Relaxed structures: P63/mmc Nd(0001) on P-3m1 HfS2(0001)

1 cell of Nd(0001) on 1 of HfS2(0001), with [1-210] along [11-20]; the film is strained by −1.7% and −1.7% in the plane and +2.3% along its normal. The learned potential PET-MAD placed the film on the substrate, for up to three pairs of terminations. DFT then relaxed up to 6 Å on each side of the interface, with the rest of the substrate held and the rest of the film rigid, and the same atoms of each slab alone.

The interface (Hf4Nd4S8), relaxed in r2SCAN+rVV10:
16
Lattice="3.6298 0 0 -1.8149 3.1435 0 0 0 44.8" pbc="T T F"
S 1.813 1.04 6.712
Hf 1.81 3.13 8.148
S -0.003 2.088 9.582
S 1.815 1.048 12.593
Hf 0 0 14.029
S 0 2.096 15.465
S 1.815 1.048 18.478
Hf 0 0 19.914
S 0 2.096 21.35
S 1.889 1.06 24.283
Hf 0.072 0.009 25.704
S 0.076 2.102 27.199
Nd 1.896 1.052 29.096
Nd -1.434 3.011 32.207
Nd 2.239 0.88 35.209
Nd 0.424 1.924 38.112

The strained slab of P63/mmc Nd(0001) alone (Nd4), relaxed in r2SCAN+rVV10:
4
Lattice="3.6298 0 0 -1.8149 3.1435 0 0 0 22.4" pbc="T T F"
Nd 2.482 0.987 6.731
Nd -1.106 3.06 9.586
Nd 2.534 0.977 12.726
Nd 0.72 2.021 15.63
